Relaxed crystal structures

CsBr2F (P4/mmm), relaxed in r2SCAN:
{"group": "P4/mmm", "cell": {"a": 4.284, "c": 7.322}, "sites": [["Cs", "1c", 0.5, 0.5, 0], ["F", "1a", 0, 0, 0], ["Br", "2g", 0, 0, 0.3382]]}

CsBr2F (P4mm), relaxed in r2SCAN:
{"group": "P4mm", "cell": {"a": 4.28, "c": 7.359}, "sites": [["Cs", "1b", 0.5, 0.5, 0], ["F", "1a", 0, 0, 0.0223], ["Br", "1a", 0, 0, 0.3388], ["Br", "1a", 0, 0, 0.6618]]}

RbBr2F (P-6m2), relaxed in r2SCAN:
{"group": "P-6m2", "cell": {"a": 4.725, "c": 7.337}, "sites": [["Rb", "1c", "1/3", "2/3", 0], ["F", "1a", 0, 0, 0], ["Br", "2g", 0, 0, 0.3387]]}

CsBr2F (P-6m2), relaxed in r2SCAN:
{"group": "P-6m2", "cell": {"a": 5.043, "c": 7.333}, "sites": [["Cs", "1c", "1/3", "2/3", 0], ["F", "1a", 0, 0, 0], ["Br", "2g", 0, 0, 0.3381]]}

KBr2F (P-6m2), relaxed in r2SCAN:
{"group": "P-6m2", "cell": {"a": 4.456, "c": 7.342}, "sites": [["K", "1c", "1/3", "2/3", 0], ["F", "1a", 0, 0, 0], ["Br", "2g", 0, 0, 0.3392]]}

RbBr2F (P4/nmm), relaxed in r2SCAN:
{"group": "P4/nmm", "origin": 2, "cell": {"a": 4.083, "c": 14.499}, "sites": [["Rb", "2c", 0.25, 0.25, 0.8941], ["F", "2c", 0.25, 0.25, 0.0848], ["Br", "2c", 0.25, 0.25, 0.252], ["Br", "2c", 0.25, 0.25, 0.4136]]}

RbBr2F (P63/mmc), relaxed in r2SCAN:
{"group": "P6_3/mmc", "cell": {"a": 4.724, "c": 14.677}, "sites": [["Rb", "2c", "1/3", "2/3", 0.25], ["F", "2b", 0, 0, 0.25], ["Br", "4e", 0, 0, 0.0806]]}
